Relaxed point defects in BaV2SeO8 (Pnma)

Each is one defect in a periodic cell, named by the atoms that it adds and removes. Nearby atoms may have rearranged, and its site needn't be the most stable one. Unless it was free, the lattice is the bulk crystal's, which may come from another functional.

O in place of one Ba atom (Ba7O65Se8V16, charge -1, atomic moments summing to 0.8 μB), loosely relaxed in r2SCAN:
96
Lattice="0 5.3655 -9.0204 0 -5.3655 -9.0204 -14.0513 0 0" pbc="T T T"
O -1.647 -0.06 -17.271
O -4.306 0.096 -17.331
Se -8.438 -1.308 -15.543
Ba -5.893 1.339 -15.336
O -13.924 1.232 -15.227
O -2.9 1.349 -15.096
O -4.249 -1.275 -14.535
O -8.483 -0.001 -14.402
O -11.237 0 -14.238
V -10.054 1.337 -14.134
O -0.273 1.385 -13.984
V -2.116 1.348 -13.647
V -11.813 -1.367 -13.283
V -4.019 -1.362 -12.943
O -13.411 -1.279 -12.88
O -2.664 -2.59 -12.846
O -2.624 -0.057 -12.778
O -2.636 2.74 -12.773
O -5.399 -2.71 -12.689
O -5.362 0.043 -12.634
O -5.369 2.649 -12.635
O -9.719 1.333 -12.544
O -10.937 -1.386 -11.845
Ba -8.211 -1.293 -11.752
Se -5.56 1.345 -11.476
O -7.212 1.345 -11.413
O -0.151 -4.018 -11.252
O -0.277 1.352 -11.208
Se -12.666 1.336 -11.062
Se -12.557 -4.03 -11.001
Ba -1.032 -1.399 -10.766
Ba -1.034 4.084 -10.764
O -3.846 -1.368 -10.726
O -3.851 4.051 -10.725
O -2.754 -4.028 -10.16
O -2.831 1.338 -10.125
O -12.48 -2.684 -9.894
O -12.546 0.01 -9.929
O -12.516 2.643 -9.911
O -6.348 -1.444 -9.797
O -9.79 -0.048 -9.77
O -9.749 2.757 -9.753
O -6.352 4.128 -9.792
O -9.748 -2.595 -9.677
V -11.105 -1.364 -9.555
V -11.099 4.044 -9.555
V -4.773 -1.389 -9.31
V -4.777 4.068 -9.307
V -9.284 1.343 -8.788
V -9.268 -4.019 -8.705
V -2.908 -4.029 -8.562
V -3.049 1.339 -8.535
O -7.65 -4.036 -8.374
O -4.396 0.067 -8.356
O -7.678 1.316 -8.414
O -4.403 2.606 -8.362
O -4.304 -2.785 -8.317
O -1.644 -2.639 -8.243
O -1.683 -0.025 -8.227
O -1.693 2.7 -8.228
O -11.326 -1.237 -7.976
O -11.315 3.927 -7.975
Ba -12.897 1.318 -7.285
O -10.129 1.349 -7.324
O -10.046 -4.014 -7.234
Se -1.467 -1.334 -7.061
Se -1.446 4.006 -7.066
O -13.871 3.898 -6.963
O -13.895 -1.249 -6.917
O -6.781 -1.331 -6.711
O -6.785 3.988 -6.712
Se -8.436 -1.355 -6.525
Ba -5.963 1.339 -6.352
O -3.19 1.341 -6.212
O -4.257 -1.399 -5.511
O -8.523 -2.641 -5.362
O -8.556 -0.007 -5.394
O -8.599 2.73 -5.371
O -0.682 1.348 -5.294
O -11.298 -2.744 -5.196
O -11.313 0.057 -5.245
O -11.364 2.571 -5.227
V -9.998 1.338 -5.094
V -2.249 1.342 -4.82
V -11.81 -1.341 -4.257
V -4.028 -1.311 -3.919
O -13.406 -1.361 -3.842
O -2.663 -0.093 -3.826
O -5.402 0.036 -3.665
O -9.752 1.33 -3.501
O -10.927 -1.328 -2.823
Ba -8.205 -1.369 -2.731
O -7.259 1.349 -2.476
Se -5.611 1.349 -2.503
O -12.498 -0.025 -0.89
O -9.775 -0.06 -0.67

O in place of one V atom (Ba8O65Se8V15, charge +1), loosely relaxed in r2SCAN:
96
Lattice="0 5.3655 -9.0204 0 -5.3655 -9.0204 -14.0513 0 0" pbc="T T T"
O -4.291 0.067 -17.329
O -1.533 -0.043 -17.163
O -6.847 -1.303 -15.732
Se -8.492 -1.295 -15.526
Ba -5.85 1.346 -15.237
O -3.112 1.331 -15.249
O -4.279 -1.323 -14.581
O -8.547 0.072 -14.406
O -11.216 0.058 -14.298
O -0.635 1.346 -14.247
V -9.957 1.354 -13.965
V -2.221 1.332 -13.813
V -11.821 -1.305 -13.303
V -4.024 -1.341 -12.99
O -13.416 -1.227 -12.919
O -2.714 -2.624 -12.836
O -2.684 -0.081 -12.836
O -2.701 2.735 -12.829
O -5.445 -2.702 -12.697
O -5.431 0.024 -12.666
O -5.441 2.656 -12.662
O -9.79 1.31 -12.375
O -10.974 -1.304 -11.85
Ba -8.132 -1.369 -11.702
Se -5.588 1.338 -11.512
O -7.236 1.333 -11.373
O -0.19 1.355 -11.211
Se -12.693 -4.062 -11.074
Se -12.602 1.314 -10.896
Ba -1.099 -1.329 -10.818
Ba -1.121 3.995 -10.818
O -3.881 -1.352 -10.739
O -3.889 4.023 -10.733
O -2.665 -4.049 -10.031
O -12.599 -2.725 -9.969
O -9.872 -2.633 -9.984
O -2.694 1.333 -10.041
O -12.545 -0.03 -9.807
O -12.472 2.631 -9.773
O -6.351 -1.369 -9.692
O -9.795 -0.064 -9.676
O -6.352 4.019 -9.677
V -11.02 -1.478 -9.628
O -9.706 2.803 -9.642
V -11.041 4.122 -9.632
V -4.756 -1.356 -9.3
V -4.756 4.019 -9.289
V -9.312 1.344 -8.72
V -2.97 1.326 -8.452
O -9.202 -3.986 -8.394
V -2.961 -4.034 -8.443
O -4.291 -2.771 -8.319
O -4.292 0.06 -8.319
O -7.718 1.286 -8.299
O -4.277 2.608 -8.309
O -1.543 -2.669 -8.152
O -7.961 -3.84 -8.064
O -1.547 -0.037 -8.147
O -1.524 2.688 -8.143
O -11.23 -1.663 -7.997
O -11.228 4.38 -8.009
O -10.067 -3.84 -7.419
Ba -12.915 -4.033 -7.3
O -10.191 1.367 -7.264
Ba -12.939 1.297 -7.231
Se -1.4 -1.354 -7.006
Se -1.37 4.005 -7.01
O -13.8 -1.358 -6.852
O -13.765 4.011 -6.855
O -6.815 -1.386 -6.624
Se -8.462 -1.327 -6.463
Ba -5.924 1.346 -6.314
O -3.13 1.327 -6.223
O -4.272 -1.378 -5.559
O -8.567 0.035 -5.383
O -8.637 2.782 -5.35
O -11.342 -2.818 -5.223
O -8.642 -2.596 -5.245
O -11.323 0.029 -5.215
O -0.657 1.342 -5.228
O -11.402 2.592 -5.207
V -10.055 1.349 -5.095
V -2.244 1.328 -4.789
V -11.833 -1.395 -4.271
V -4.029 -1.356 -3.968
O -13.425 -1.358 -3.881
O -2.701 -0.089 -3.816
O -5.431 0.021 -3.68
O -9.763 1.369 -3.51
O -10.963 -1.446 -2.823
Ba -8.129 -1.302 -2.669
Se -5.523 1.34 -2.529
O -0.275 1.345 -2.375
O -7.158 1.335 -2.273
O -9.978 -0.039 -1.07
O -12.67 -0.052 -0.967

O in place of one V atom (Ba8O65Se8V15, charge +3, atomic moments summing to 1.7 μB), loosely relaxed in r2SCAN:
96
Lattice="0 5.3655 -9.0204 0 -5.3655 -9.0204 -14.0513 0 0" pbc="T T T"
O -4.343 0.116 -17.4
O -1.577 -0.083 -17.19
Se -8.376 -1.276 -15.375
Ba -5.896 1.317 -15.294
O -3.182 1.251 -15.242
O -4.442 -1.374 -14.568
O -8.331 -0.059 -14.253
O -11.489 0.068 -14.235
O -0.732 1.177 -14.247
O -10.52 1.272 -13.762
V -2.305 1.269 -13.807
V -11.815 -1.421 -13.247
V -4.188 -1.334 -12.977
O -2.724 2.753 -12.895
O -2.859 -0.098 -12.775
O -2.929 -2.63 -12.72
O -13.363 -1.526 -12.719
O -5.558 0.025 -12.658
O -5.645 -2.69 -12.6
O -10.103 1.222 -12.62
O -5.485 2.658 -12.636
O -10.853 -1.249 -11.894
Ba -8.106 -1.331 -11.677
Se -5.667 1.356 -11.499
O -7.325 1.337 -11.369
O -0.175 1.334 -11.203
Se -12.671 -4.042 -11.097
O -7.189 -3.989 -11.01
O -0.27 -3.988 -11.019
Se -12.588 1.294 -10.99
Ba -1.202 -1.346 -10.776
O -3.835 4.031 -10.771
Ba -1.079 4.014 -10.818
O -4.379 -1.324 -10.568
O -2.726 -3.956 -10.016
O -2.664 1.297 -10.023
O -12.386 -2.733 -9.933
O -9.696 -2.598 -9.867
O -12.506 -0.027 -9.826
O -12.441 2.623 -9.848
O -9.69 2.765 -9.802
O -6.292 3.906 -9.8
O -9.77 -0.075 -9.723
V -11.097 -1.361 -9.567
V -11.039 4.002 -9.641
V -4.728 4.012 -9.338
V -9.14 -4.057 -9.072
V -4.853 -1.317 -8.987
O -6.687 -1.29 -8.897
V -9.253 1.364 -8.793
O -7.427 -4.079 -8.657
V -2.923 -4.089 -8.427
O -7.668 1.322 -8.384
V -2.86 1.387 -8.427
O -4.198 2.63 -8.324
O -4.234 -2.7 -8.183
O -4.251 0.084 -8.206
O -1.537 -2.701 -8.081
O -1.564 -0.062 -8.105
O -1.463 2.671 -8.11
O -11.263 -1.464 -7.97
O -11.178 4.101 -8.041
O -9.865 -4.084 -7.612
O -6.746 -1.359 -7.441
Ba -12.89 -4.025 -7.319
O -10.135 1.426 -7.347
Ba -12.953 1.3 -7.202
O -6.865 4.018 -7.036
Se -1.354 4.01 -6.96
Se -1.442 -1.377 -6.938
O -13.758 4.053 -6.86
O -13.845 -1.346 -6.752
Se -8.528 -1.339 -6.662
Ba -5.864 1.405 -6.307
O -3.124 1.387 -6.195
O -8.338 0.065 -5.708
O -8.132 -2.469 -5.536
O -4.451 -1.289 -5.484
O -11.075 -0.131 -5.396
O -8.484 2.678 -5.401
V -9.973 1.265 -5.207
O -11.287 2.515 -5.187
O -0.706 1.534 -5.124
O -12.131 -2.845 -4.998
V -2.294 1.403 -4.736
V -11.885 -1.294 -4.252
V -4.027 -1.349 -3.922
O -2.73 -0.071 -3.824
O -13.343 -0.75 -3.709
O -5.548 0.064 -3.562
O -9.571 1.179 -3.641
O -10.89 -1.556 -2.918
Ba -8.08 -1.338 -2.834
Se -5.54 1.36 -2.426
O -9.728 -0.076 -0.952
O -12.428 -0.012 -0.959

O in place of one V atom (Ba8O65Se8V15, charge -1), loosely relaxed in r2SCAN:
96
Lattice="0 5.3655 -9.0204 0 -5.3655 -9.0204 -14.0513 0 0" pbc="T T T"
O -4.32 0.074 -17.324
O -1.588 -0.034 -17.176
O -6.81 -1.275 -15.727
Se -8.462 -1.304 -15.549
Ba -5.863 1.338 -15.203
O -3.135 1.333 -15.224
O -4.276 -1.317 -14.55
O -8.562 0.049 -14.404
O -11.251 0.081 -14.303
O -0.64 1.337 -14.294
V -9.958 1.355 -13.995
V -2.211 1.334 -13.811
V -11.823 -1.3 -13.316
V -4.005 -1.342 -12.96
O -13.423 -1.277 -12.929
O -2.69 -2.618 -12.83
O -2.671 -0.078 -12.825
O -2.668 2.741 -12.822
O -5.419 -2.711 -12.675
O -5.41 0.023 -12.635
O -5.401 2.648 -12.641
O -9.789 1.316 -12.406
O -10.968 -1.272 -11.883
Ba -8.19 -1.396 -11.698
Se -5.602 1.34 -11.489
O -7.252 1.339 -11.425
O -0.207 1.307 -11.185
Se -12.679 -4.04 -11.062
Se -12.607 1.311 -10.917
Ba -1.039 -1.333 -10.803
Ba -1.035 3.981 -10.807
O -3.861 -1.354 -10.712
O -3.845 4.025 -10.716
O -2.73 -4.024 -10.044
O -9.92 -2.664 -10.002
O -2.757 1.331 -10.041
O -12.625 -2.701 -9.939
O -12.5 -0.009 -9.784
O -12.521 2.641 -9.802
O -6.354 -1.366 -9.722
O -9.724 -0.113 -9.663
O -9.734 2.738 -9.676
O -6.34 4.04 -9.744
V -11.022 -1.495 -9.583
V -11.05 4.136 -9.586
V -4.767 -1.358 -9.287
V -4.757 4.029 -9.297
V -9.294 1.326 -8.737
V -2.973 -4.027 -8.454
O -9.132 -3.963 -8.362
V -3.005 1.332 -8.45
O -4.325 -2.769 -8.299
O -4.338 0.063 -8.305
O -7.687 1.333 -8.319
O -4.333 2.61 -8.309
O -1.582 -2.661 -8.148
O -1.601 -0.029 -8.14
O -1.606 2.699 -8.142
O -7.915 -3.735 -7.969
O -11.193 -1.675 -7.953
O -11.24 4.282 -7.956
O -10.038 -3.873 -7.415
Ba -12.874 -4.058 -7.347
O -10.165 1.34 -7.27
Ba -12.898 1.357 -7.293
Se -1.394 -1.345 -7
Se -1.427 4.018 -7.002
O -13.793 -1.343 -6.935
O -13.828 4.017 -6.901
O -6.772 -1.381 -6.591
Se -8.428 -1.336 -6.469
Ba -5.965 1.364 -6.298
O -3.183 1.334 -6.198
O -4.251 -1.382 -5.537
O -8.547 0.019 -5.383
O -8.587 2.766 -5.381
O -11.323 -2.809 -5.263
O -0.676 1.34 -5.298
O -8.613 -2.602 -5.246
O -11.328 0.045 -5.238
O -11.364 2.614 -5.235
V -10.053 1.342 -5.121
V -2.241 1.333 -4.799
V -11.85 -1.397 -4.302
O -13.453 -1.376 -3.927
V -4.001 -1.353 -3.946
O -2.678 -0.085 -3.811
O -5.407 0.022 -3.664
O -9.734 1.355 -3.54
O -11.008 -1.461 -2.868
Ba -8.216 -1.281 -2.659
Se -5.53 1.333 -2.507
O -7.173 1.333 -2.308
O -0.269 1.339 -2.318
O -9.939 -0.09 -0.984
O -12.645 -0.013 -0.92

O in place of one V atom (Ba8O65Se8V15, charge -3, atomic moments summing to 1.7 μB), relaxed in r2SCAN:
96
Lattice="0 5.3655 -9.0204 0 -5.3655 -9.0204 -14.0513 0 0" pbc="T T T"
O -4.435 0.109 -17.365
O -1.708 -0.09 -17.193
Se -8.369 -1.309 -15.485
Ba -6.03 1.324 -15.256
O -3.24 1.309 -15.208
O -4.307 -1.334 -14.538
O -8.168 -0.17 -14.272
O -0.74 1.278 -14.326
O -11.975 -0.116 -14.084
V -2.291 1.309 -13.813
O -10.08 1.451 -13.493
V -11.941 -1.512 -13.215
V -4.042 -1.351 -12.949
O -2.726 -2.638 -12.832
O -2.686 -0.105 -12.806
O -2.656 2.746 -12.819
O -13.489 -1.881 -12.691
O -5.448 -2.701 -12.645
O -5.388 0.032 -12.606
O -5.367 2.655 -12.603
O -9.765 1.289 -12.317
Ba -8.227 -1.384 -11.84
O -10.969 -1.325 -11.784
O -7.266 1.346 -11.452
Se -5.617 1.345 -11.467
O -0.175 1.341 -11.315
Se -12.576 1.317 -11.053
Se -12.732 -4.033 -11.017
O -0.339 -4.007 -10.892
Ba -1.082 -1.346 -10.762
Ba -1.039 4.013 -10.775
O -3.856 -1.368 -10.683
O -3.809 4.069 -10.701
O -2.762 1.344 -10.093
O -2.818 -3.997 -10.027
O -6.371 -1.405 -9.877
O -12.544 0.009 -9.887
O -12.511 2.626 -9.89
O -6.336 3.98 -9.898
O -12.455 -2.732 -9.841
O -9.698 -2.602 -9.784
O -9.749 -0.057 -9.802
O -9.697 2.744 -9.787
V -11.058 -1.382 -9.652
V -11.025 4.036 -9.66
V -4.831 -1.348 -9.307
V -4.795 4.042 -9.331
V -9.226 -4.023 -8.803
V -9.217 1.327 -8.83
O -7.609 1.29 -8.479
V -3.031 1.331 -8.503
V -3.055 -4.027 -8.437
O -4.412 0.12 -8.388
O -7.633 -4.021 -8.339
O -4.34 -2.723 -8.281
O -4.309 2.645 -8.337
O -1.699 -0.078 -8.198
O -1.601 2.645 -8.161
O -1.609 -2.707 -8.1
O -11.298 -1.322 -8.05
O -11.301 3.974 -8.064
O -10.154 -4.02 -7.448
O -10.07 1.344 -7.383
Ba -12.791 1.338 -7.255
Ba -12.781 -4.014 -7.106
Se -1.466 -1.35 -7.008
O -6.661 -1.214 -6.959
O -6.772 3.891 -6.963
O -13.855 4.011 -6.967
Se -1.451 3.976 -7.026
O -13.872 -1.278 -6.925
Se -8.271 -1.349 -6.498
Ba -5.982 1.37 -6.34
O -3.213 1.315 -6.228
O -4.264 -1.367 -5.516
O -8.374 0.087 -5.453
O -0.711 1.389 -5.351
O -8.471 2.628 -5.4
O -8.11 -2.488 -5.276
O -11.095 -0.068 -5.339
O -11.223 2.553 -5.271
V -9.91 1.304 -5.098
O -12.24 -2.628 -4.892
V -2.268 1.338 -4.831
V -11.934 -1.185 -4.165
V -3.994 -1.35 -3.93
O -2.64 -0.09 -3.835
O -13.391 -0.558 -3.602
O -5.377 0.041 -3.645
O -9.724 1.278 -3.486
O -10.95 -1.421 -2.752
Ba -8.209 -1.312 -2.834
Se -5.596 1.339 -2.488
O -7.244 1.307 -2.398
O -12.461 0.021 -0.853
O -9.7 -0.083 -0.762

O in place of one V atom (Ba8O65Se8V15, charge +2, atomic moments summing to 0.8 μB), loosely relaxed in r2SCAN:
96
Lattice="0 5.3655 -9.0204 0 -5.3655 -9.0204 -14.0513 0 0" pbc="T T T"
O -4.353 0.114 -17.369
O -1.593 -0.083 -17.171
Se -8.424 -1.282 -15.515
Ba -5.955 1.178 -15.221
O -3.169 1.243 -15.196
O -4.339 -1.347 -14.553
O -8.372 -0.149 -14.284
O -11.57 0.059 -14.263
O -0.706 1.212 -14.231
O -10.452 1.264 -13.797
V -2.278 1.276 -13.772
V -11.832 -1.399 -13.272
V -4.136 -1.338 -12.96
O -2.712 2.751 -12.857
O -2.86 -2.626 -12.706
O -13.385 -1.521 -12.745
O -2.812 -0.094 -12.727
O -10.064 1.235 -12.66
O -5.564 -2.7 -12.619
O -5.511 0.011 -12.622
O -5.47 2.656 -12.615
O -10.866 -1.182 -11.919
Ba -8.097 -1.378 -11.823
Se -5.66 1.355 -11.476
O -7.318 1.322 -11.385
O -0.223 1.329 -11.229
Se -12.679 -4.022 -11.126
O -0.282 -3.997 -11.052
Se -12.631 1.31 -11.055
O -7.128 -3.976 -11.022
Ba -1.182 -1.367 -10.758
Ba -1.067 4.04 -10.826
O -3.839 4.047 -10.731
O -4.408 -1.365 -10.503
O -2.745 -3.935 -9.978
O -12.416 -2.706 -9.975
O -2.724 1.267 -10.019
O -9.73 -2.614 -9.938
O -12.501 0.009 -9.872
O -12.486 2.65 -9.931
O -9.739 -0.096 -9.765
O -9.715 2.743 -9.826
O -6.315 3.934 -9.787
V -11.053 3.978 -9.684
V -11.095 -1.324 -9.624
V -4.75 4.02 -9.312
V -9.233 -4.036 -9.06
V -4.895 -1.338 -8.926
O -6.721 -1.353 -8.834
V -9.234 1.344 -8.818
O -7.571 -4.01 -8.476
V -2.947 -4.078 -8.388
O -7.647 1.32 -8.411
V -2.907 1.368 -8.422
O -4.233 2.624 -8.318
O -4.291 0.084 -8.167
O -4.245 -2.714 -8.115
O -1.546 -2.703 -8.05
O -1.602 -0.072 -8.107
O -1.493 2.663 -8.136
O -11.257 4.039 -8.093
O -11.272 -1.412 -8.028
O -10.058 -4.034 -7.651
O -6.75 -1.356 -7.377
O -10.11 1.383 -7.384
Ba -12.916 -4.024 -7.328
Ba -12.888 1.306 -7.197
Se -1.369 3.984 -6.972
Se -1.432 -1.365 -6.927
O -13.773 4.027 -6.874
O -6.79 3.983 -6.873
O -13.831 -1.324 -6.791
Se -8.522 -1.342 -6.6
Ba -5.917 1.501 -6.292
O -3.132 1.401 -6.184
O -8.285 0.044 -5.624
O -8.154 -2.514 -5.508
O -4.407 -1.317 -5.485
O -11.016 -0.09 -5.398
O -8.498 2.621 -5.424
O -0.692 1.497 -5.163
O -11.26 2.536 -5.182
O -12.017 -2.786 -5.098
V -9.876 1.354 -5.142
V -2.278 1.398 -4.741
V -11.819 -1.252 -4.292
V -4.029 -1.347 -3.921
O -13.306 -0.765 -3.761
O -2.72 -0.068 -3.821
O -5.511 0.04 -3.567
O -9.584 1.191 -3.558
O -10.852 -1.54 -2.934
Ba -8.05 -1.297 -2.83
Se -5.496 1.35 -2.432
O -12.41 0.016 -0.987
O -9.7 -0.098 -0.928

O in place of one V atom (Ba8O65Se8V15, charge -2, atomic moments summing to 0.9 μB), loosely relaxed in r2SCAN:
96
Lattice="0 5.3655 -9.0204 0 -5.3655 -9.0204 -14.0513 0 0" pbc="T T T"
O -4.303 0.046 -17.32
O -1.578 -0.033 -17.175
O -6.84 -1.284 -15.755
Se -8.487 -1.302 -15.497
Ba -5.84 1.317 -15.188
O -3.113 1.331 -15.226
O -4.279 -1.303 -14.547
O -11.234 0.048 -14.286
O -8.518 0.032 -14.335
O -0.612 1.312 -14.34
V -9.961 1.359 -14.024
V -2.172 1.332 -13.825
V -11.828 -1.336 -13.33
O -13.435 -1.296 -12.959
V -3.994 -1.336 -12.959
O -2.628 2.752 -12.851
O -2.665 -2.605 -12.849
O -2.662 -0.07 -12.831
O -5.388 -2.726 -12.684
O -5.402 0.007 -12.605
O -5.362 2.628 -12.643
O -9.775 1.33 -12.427
O -10.991 -1.314 -11.885
Ba -8.248 -1.414 -11.64
Se -5.606 1.336 -11.477
O -7.255 1.356 -11.442
O -0.253 1.349 -11.263
Se -12.687 -4.04 -11.064
Se -12.644 1.32 -10.993
Ba -1.026 -1.322 -10.818
Ba -1.04 3.997 -10.819
O -3.84 -1.371 -10.709
O -3.829 4.011 -10.719
O -2.732 -4.048 -10.054
O -2.771 1.315 -10.046
O -12.642 -2.719 -9.923
O -9.903 -2.603 -9.865
O -12.596 -0.004 -9.878
O -12.552 2.622 -9.849
O -6.333 4.067 -9.774
O -6.337 -1.359 -9.729
O -9.788 -0.027 -9.705
O -9.708 2.795 -9.687
V -11.054 -1.471 -9.571
V -11.08 4.146 -9.611
V -4.754 -1.375 -9.288
V -4.756 4.02 -9.309
V -9.286 1.364 -8.762
V -2.962 -4.042 -8.462
V -3.013 1.326 -8.454
O -7.67 1.308 -8.368
O -4.335 -2.796 -8.307
O -4.33 0.041 -8.296
O -4.368 2.585 -8.33
O -1.61 -2.656 -8.177
O -1.638 2.706 -8.159
O -1.606 -0.028 -8.138
O -8.924 -4.236 -8.016
O -11.304 4.233 -7.985
O -11.313 -1.487 -7.949
O -7.853 -3.46 -7.822
Ba -12.747 -4.071 -7.364
Ba -12.857 1.303 -7.329
O -10.136 1.382 -7.282
O -9.955 -3.905 -7.211
Se -1.415 -1.358 -7.007
Se -1.411 4.011 -7.007
O -13.82 -1.367 -6.929
O -13.816 3.983 -6.937
Se -8.413 -1.372 -6.486
O -6.75 -1.352 -6.528
Ba -5.995 1.362 -6.306
O -3.204 1.344 -6.201
O -4.239 -1.393 -5.547
O -8.559 0.039 -5.414
O -11.306 0.021 -5.253
O -0.684 1.332 -5.348
O -8.563 2.757 -5.335
O -11.374 -2.832 -5.248
O -8.633 -2.548 -5.19
O -11.356 2.587 -5.248
V -10.024 1.31 -5.117
V -2.239 1.338 -4.818
V -11.867 -1.401 -4.315
V -3.988 -1.365 -3.958
O -13.472 -1.338 -3.943
O -2.675 -0.077 -3.825
O -5.4 0.004 -3.666
O -9.741 1.349 -3.528
O -11.03 -1.466 -2.876
Ba -8.261 -1.237 -2.644
Se -5.517 1.323 -2.516
O -7.159 1.337 -2.322
O -0.276 1.366 -2.349
O -10.028 -0.023 -0.986
O -12.715 -0.029 -0.944

O in place of one Se atom (Ba8O65Se7V16, charge -2), loosely relaxed in r2SCAN:
96
Lattice="0 5.3655 -9.0204 0 -5.3655 -9.0204 -14.0513 0 0" pbc="T T T"
O -4.07 -0.131 -17.356
O -1.423 0.16 -17.139
Ba -12.849 1.09 -16.097
Ba -5.924 1.162 -15.464
Se -8.529 -1.294 -15.435
O -3.128 1.494 -15.374
O -4.302 -1.219 -14.66
O -8.399 0.117 -14.399
O -11.05 -0.167 -14.211
O -0.735 1.133 -14.206
V -9.992 1.321 -13.991
O -11.516 2.378 -14.021
V -2.312 1.445 -13.891
V -11.76 -1.46 -13.196
O -2.48 -2.37 -13.065
V -4.019 -1.329 -13.075
O -13.359 -1.176 -12.991
O -5.152 -2.925 -12.922
O -5.162 2.437 -12.93
O -2.96 0.161 -12.837
O -5.596 -0.163 -12.632
O -9.699 1.228 -12.405
O -11.005 -1.579 -11.699
Ba -8.268 -1.197 -11.555
Se -5.51 1.279 -11.636
O -7.117 -3.807 -11.455
O -7.127 1.56 -11.462
O -0.001 -3.638 -11.037
O -12.895 2.094 -10.974
O -3.829 -1.467 -10.864
Ba -0.944 -0.951 -10.944
O -3.883 3.894 -10.862
Se -12.452 -4.051 -10.829
O -0.181 1.73 -10.804
O -2.698 -4.17 -10.174
O -2.705 1.24 -10.16
O -6.247 -1.123 -9.778
O -12.653 -0.481 -9.726
O -9.955 0.061 -9.666
O -12.405 2.581 -9.683
O -6.285 4.235 -9.745
O -9.589 2.904 -9.556
O -9.46 -2.459 -9.463
V -11.139 3.97 -9.488
O -12.037 -3.105 -9.426
V -4.681 -1.42 -9.406
V -4.713 3.942 -9.39
V -11.25 -1.302 -9.347
V -9.345 -3.979 -8.661
V -9.32 1.37 -8.694
V -2.959 -4.031 -8.592
O -4.512 -2.984 -8.568
V -2.974 1.342 -8.573
O -1.866 -2.432 -8.452
O -4.53 2.382 -8.549
O -7.713 1.136 -8.386
O -1.881 2.938 -8.409
O -7.757 -4.346 -8.349
O -4.067 -0.13 -8.33
O -1.433 0.151 -8.126
O -11.391 4.042 -7.888
O -11.278 -1.229 -7.717
Ba -12.88 1.092 -7.283
O -10.117 1.44 -7.192
O -10.118 -3.927 -7.124
Se -1.55 -1.304 -7.136
Se -1.536 4.081 -7.114
O -13.991 -1.595 -6.925
O -13.974 3.793 -6.938
O -6.909 -1.572 -6.654
O -6.901 3.807 -6.635
Se -8.538 -1.322 -6.428
Ba -5.928 1.169 -6.429
O -3.145 1.488 -6.35
O -4.326 -1.22 -5.65
O -8.411 0.119 -5.422
O -0.733 1.128 -5.262
O -11.063 -0.169 -5.182
O -8.811 -2.463 -5.116
O -11.509 2.366 -5.054
O -8.817 2.896 -5.14
V -9.998 1.307 -4.999
V -2.296 1.435 -4.886
V -11.78 -1.441 -4.15
V -4.052 -1.325 -4.064
O -2.5 -2.365 -4.034
O -13.363 -1.076 -3.915
O -2.957 0.146 -3.835
O -5.604 -0.151 -3.618
O -9.696 1.23 -3.412
O -10.963 -1.435 -2.679
Ba -8.235 -1.155 -2.573
Se -5.498 1.29 -2.613
Ba -1.071 -1.12 -1.91
O -12.695 -0.164 -0.907
O -10.035 0.103 -0.692

O in place of one Se atom (Ba8O65Se7V16, charge -1, atomic moments summing to 0.9 μB), loosely relaxed in r2SCAN:
96
Lattice="0 5.3655 -9.0204 0 -5.3655 -9.0204 -14.0513 0 0" pbc="T T T"
O -4.059 -0.127 -17.362
O -1.411 0.161 -17.159
Ba -12.857 1.14 -16.094
Se -8.536 -1.297 -15.421
Ba -5.917 1.176 -15.444
O -3.108 1.495 -15.382
O -4.316 -1.218 -14.68
O -8.411 0.116 -14.389
O -11.065 -0.159 -14.201
O -0.731 1.142 -14.162
V -9.983 1.313 -13.975
O -11.515 2.375 -14.005
V -2.316 1.448 -13.885
V -11.763 -1.455 -13.176
O -2.502 -2.37 -13.067
V -4.051 -1.325 -13.094
O -13.365 -1.19 -12.953
O -5.175 -2.922 -12.944
O -5.185 2.445 -12.922
O -2.975 0.155 -12.845
O -5.611 -0.158 -12.645
O -9.704 1.23 -12.388
O -11.01 -1.565 -11.676
Se -5.507 1.271 -11.633
Ba -8.271 -1.194 -11.547
O -7.119 -3.808 -11.446
O -7.123 1.547 -11.436
O -0.032 -3.724 -11.065
Se -12.464 -4.071 -10.865
O -3.862 -1.48 -10.875
Ba -1.027 -1.125 -10.947
O -0.011 1.706 -10.913
O -12.779 2.021 -10.925
O -3.891 3.913 -10.87
O -2.698 -4.124 -10.173
O -2.639 1.23 -10.182
O -6.26 -1.112 -9.746
O -12.719 -0.496 -9.74
O -10.025 0.076 -9.656
O -12.4 2.528 -9.667
O -6.289 4.228 -9.727
O -9.614 2.898 -9.58
O -12.073 -3.121 -9.471
O -9.478 -2.432 -9.453
V -11.035 4.061 -9.528
V -4.689 -1.419 -9.403
V -11.314 -1.298 -9.358
V -4.711 3.945 -9.392
V -9.353 1.36 -8.686
V -2.962 -4.023 -8.583
V -9.32 -3.923 -8.639
V -2.938 1.337 -8.598
O -4.497 2.379 -8.575
O -4.505 -2.975 -8.549
O -1.849 -2.43 -8.438
O -4.041 -0.124 -8.355
O -7.751 1.106 -8.392
O -1.843 2.939 -8.446
O -7.731 -4.259 -8.332
O -1.41 0.153 -8.128
O -11.374 4.05 -7.944
O -11.335 -1.259 -7.724
Ba -12.879 1.084 -7.192
O -10.136 1.455 -7.183
O -10.12 -3.917 -7.125
Se -1.558 -1.291 -7.125
Se -1.521 4.079 -7.138
O -14.006 -1.587 -6.874
O -13.959 3.801 -6.941
O -6.916 -1.554 -6.643
O -6.914 3.809 -6.642
Ba -5.924 1.178 -6.456
Se -8.545 -1.313 -6.424
O -3.124 1.498 -6.376
O -4.336 -1.236 -5.664
O -8.43 0.122 -5.408
O -11.083 -0.152 -5.174
O -0.736 1.123 -5.215
O -8.816 -2.469 -5.122
O -8.819 2.891 -5.126
V -9.986 1.317 -4.97
O -11.507 2.372 -5.029
V -2.31 1.439 -4.893
V -11.754 -1.442 -4.146
V -4.079 -1.327 -4.076
O -2.517 -2.364 -4.021
O -13.339 -1.133 -3.843
O -2.981 0.152 -3.847
O -5.614 -0.147 -3.636
O -9.702 1.228 -3.384
O -10.918 -1.45 -2.678
Ba -8.176 -1.189 -2.628
Se -5.502 1.296 -2.628
Ba -1.139 -1.003 -1.927
O -12.646 -0.203 -0.956
O -9.975 0.12 -0.698
